Relaxed surfaces of Au2LiSn (Fm-3m)

Miller indices refer to the conventional cell with roughly a = 6.6 Å. A slab's termination, or an adsorbate's site, needn't be the most stable one. Unless it was free, the lattice is the bulk crystal's, which may come from another functional.

A (111) slab (16 Au, 8 Li and 8 Sn atoms), relaxed in r2SCAN:
32
Lattice="4.6774 0 0 0 8.1015 0 0 0 29.5563" pbc="T T F"
Li 0 3.221 7.653
Sn 0 0.334 8.191
Au 2.339 1.84 8.427
Au 0 5.679 8.721
Sn 2.339 4.393 9.129
Au 2.339 7.217 9.248
Au 0 2.265 10.319
Li 2.339 1.057 11.054
Au 0 7.554 11.204
Li 0 4.956 11.264
Au 2.339 3.697 11.778
Sn 2.339 6.551 12.642
Sn 0 2.619 13.073
Au 2.339 1.233 13.684
Au 0 5.314 14.09
Li 0 8.071 14.652
Li 2.339 4.082 14.904
Au 2.339 6.838 15.466
Au 0 2.817 15.872
Sn 2.339 1.431 16.483
Sn 0 5.601 16.914
Au 0 0.354 17.778
Li 2.339 7.197 18.293
Au 2.339 4.599 18.352
Li 0 2.994 18.503
Au 2.339 1.785 19.237
Au 0 4.935 20.308
Sn 0 7.76 20.427
Au 2.339 6.473 20.835
Au 0 2.21 21.13
Sn 2.339 3.717 21.365
Li 2.339 0.83 21.903

A (111) slab (8 Au, 4 Li and 4 Sn atoms), relaxed in r2SCAN with the first 6 atoms held:
16
Lattice="4.6774 0 0 -2.3387 4.0507 0 0 0 28.6015" pbc="T T F"
Au 0 0 11.914
Sn 0 2.7 12.869
Au 2.339 1.35 13.823
Li 0 0 14.778
Au 0 2.7 15.733
Sn 2.339 1.35 16.688
Li 0 2.7 7.413
Au 2.339 1.35 8.233
Sn 0 0 8.95
Au 0 2.7 10.116
Li 2.339 1.35 11.015
Au 0 0 17.917
Li 0 2.7 18.378
Au 2.339 1.35 19.548
Sn 0 0 20.796
Au 0 2.7 20.915

A (110) slab (14 Au, 7 Li and 7 Sn atoms), relaxed in r2SCAN:
28
Lattice="4.6774 0 0 0 6.6148 0 0 0 28.3122" pbc="T T F"
Sn 0 0 6.719
Li 0 3.307 7.137
Au 2.339 1.469 7.402
Au 2.339 5.145 7.402
Au 0 1.518 9.246
Au 0 5.097 9.246
Sn 2.339 3.307 9.493
Li 2.339 0 9.676
Sn 0 0 11.752
Au 2.339 1.678 11.848
Li 0 3.307 11.753
Au 2.339 4.937 11.848
Li 2.339 0 14.156
Au 0 1.584 14.156
Sn 2.339 3.307 14.156
Au 0 5.031 14.156
Au 2.339 1.678 16.464
Au 2.339 4.937 16.464
Sn 0 0 16.56
Li 0 3.307 16.559
Li 2.339 0 18.636
Sn 2.339 3.307 18.819
Au 0 1.518 19.066
Au 0 5.097 19.066
Au 2.339 1.469 20.91
Au 2.339 5.145 20.91
Li 0 3.307 21.175
Sn 0 0 21.593

A (331) slab (28 Au, 14 Li and 14 Sn atoms), relaxed in r2SCAN with the first 22 atoms held:
56
Lattice="9.3548 0 0 2.3387 10.1941 0 0 0 24.9028" pbc="T T F"
Au 2.339 9.121 10.554
Au 7.016 9.121 10.554
Sn 4.677 7.511 10.934
Sn 9.355 7.511 10.934
Au 2.339 5.902 11.313
Au 7.016 5.902 11.313
Li 4.677 4.292 11.693
Li 9.355 4.292 11.693
Au 2.339 2.683 12.072
Au 7.016 2.683 12.072
Sn 4.677 1.073 12.451
Sn 9.355 1.073 12.451
Au 4.677 9.658 12.831
Au 9.355 9.658 12.831
Li 2.339 8.048 13.21
Li 7.016 8.048 13.21
Au 4.677 6.438 13.59
Au 9.355 6.438 13.59
Sn 2.339 4.829 13.969
Sn 7.016 4.829 13.969
Au 4.677 3.219 14.348
Au 9.355 3.219 14.348
Li 4.662 3.125 7.453
Sn 7.016 9.854 7.764
Au 2.384 1.242 7.919
Au 6.917 1.293 7.909
Sn 2.292 9.977 7.895
Au 9.341 8.288 8.268
Au 4.639 8.367 8.279
Li 2.323 6.891 8.507
Li 6.987 6.88 8.538
Au 9.336 2.577 8.65
Au 4.647 5.474 8.897
Au 9.337 5.422 9.049
Sn 2.402 3.758 9.392
Sn 6.914 3.77 9.408
Au 4.638 1.788 9.778
Li 2.224 0.496 10.344
Li 7.113 0.507 10.332
Li 6.919 1.639 14.571
Li 2.453 1.65 14.559
Au 9.394 0.358 15.125
Sn 4.614 8.582 15.511
Sn 9.457 8.57 15.494
Au 7.034 6.918 15.854
Au 2.369 6.867 16.006
Au 7.035 9.764 16.253
Li 4.694 5.449 16.396
Li 9.384 5.46 16.365
Au 2.377 3.973 16.624
Au 7.03 4.052 16.635
Au 2.293 0.904 16.984
Au 7.116 0.853 16.993
Sn 4.724 2.364 17.008
Sn 9.355 2.486 17.139
Li 2.354 9.216 17.449

A (311) slab (28 Au, 14 Li and 14 Sn atoms), relaxed in r2SCAN with the first 22 atoms held:
56
Lattice="8.1015 0 0 2.7005 8.9565 0 0 0 28.2411" pbc="T T F"
Au 6.751 2.85 11.628
Au 8.101 7.328 11.628
Li 4.051 3.664 12.126
Li 5.401 8.142 12.126
Au 0 0 12.625
Au 1.35 4.478 12.625
Sn 5.401 0.814 13.123
Sn 6.751 5.292 13.123
Au 2.7 1.628 13.622
Au 4.051 6.107 13.622
Li 8.101 2.443 14.121
Li 9.452 6.921 14.121
Au 5.401 3.257 14.619
Au 6.751 7.735 14.619
Sn 2.7 4.071 15.118
Sn 4.051 8.549 15.118
Au 6.751 0.407 15.616
Au 8.101 4.885 15.616
Li 4.051 1.221 16.115
Li 5.401 5.7 16.115
Au 1.35 2.036 16.614
Au 2.7 6.514 16.614
Sn 2.688 8.903 7.312
Au 5.658 0.93 8.185
Li 2.606 1.545 8.157
Au 7.06 5.084 8.203
Li 4.003 6.229 8.168
Au 9.365 6.802 8.359
Au 8.043 2.478 8.496
Au 2.168 4.184 8.736
Sn 4.87 3.486 8.899
Sn 6.825 7.735 9.118
Au 4.19 8.515 9.674
Li 6.908 0.335 10.304
Li 8.173 4.878 10.391
Au 4.124 1.381 10.656
Au 5.324 5.582 10.722
Sn 1.361 2.113 11.005
Sn 2.662 6.466 11.009
Sn 6.741 2.772 17.236
Sn 8.14 7.376 17.233
Au 5.478 8.26 17.519
Au 3.978 3.504 17.585
Li 8.03 0.008 17.85
Li 9.295 4.55 17.937
Au 6.612 5.327 18.567
Sn 3.977 6.106 19.123
Sn 3.231 1.399 19.342
Au 5.934 0.701 19.505
Au 8.16 2.407 19.745
Au 9.538 7.04 19.882
Au 3.742 8.758 20.038
Li 5.495 3.341 20.084
Au 2.443 3.955 20.056
Li 6.799 7.612 20.073
Sn 8.114 4.939 20.929

A (210) slab (28 Au, 14 Li and 14 Sn atoms), relaxed in r2SCAN:
56
Lattice="6.6148 0 0 0 14.7912 0 0 0 24.6338" pbc="T T F"
Sn 0 4.12 6.897
Li 3.307 4.015 7.276
Au 1.434 2.118 8.224
Au 5.181 2.118 8.224
Au 1.943 9.643 8.28
Au 4.672 9.643 8.28
Sn 0 14.435 8.422
Li 3.307 14.765 8.6
Li 0 7.489 8.667
Sn 3.307 7.279 8.852
Au 1.517 5.133 9.025
Au 5.098 5.133 9.025
Au 1.879 12.409 9.081
Au 4.735 12.409 9.081
Sn 0 10.412 9.984
Sn 3.307 2.886 10.117
Li 0 3.005 10.308
Li 3.307 10.309 10.431
Au 1.484 0.634 10.778
Au 5.131 0.634 10.778
Au 1.552 8.102 11.089
Au 5.063 8.102 11.089
Li 0 13.185 11.351
Sn 3.307 13.268 11.438
Sn 0 5.776 11.468
Li 3.307 5.981 11.645
Au 1.765 3.698 12.317
Au 4.85 3.698 12.317
Au 1.537 11.093 12.317
Au 5.078 11.093 12.317
Li 3.307 1.414 12.989
Sn 0 1.62 13.165
Sn 3.307 8.919 13.196
Li 0 9.002 13.283
Au 1.552 14.085 13.545
Au 5.063 14.085 13.545
Au 1.484 6.761 13.855
Au 5.131 6.761 13.855
Li 3.307 11.878 14.203
Li 0 4.39 14.326
Sn 3.307 4.51 14.517
Sn 0 11.775 14.649
Au 1.517 2.262 15.608
Au 5.098 2.262 15.608
Au 1.879 9.778 15.553
Au 4.735 9.778 15.553
Sn 3.307 0.117 15.782
Li 3.307 7.422 16.033
Li 0 14.698 15.967
Sn 0 7.752 16.211
Au 1.434 5.278 16.41
Au 5.181 5.278 16.41
Au 1.943 12.543 16.353
Au 4.672 12.543 16.353
Li 3.307 3.38 17.358
Sn 0 3.275 17.737
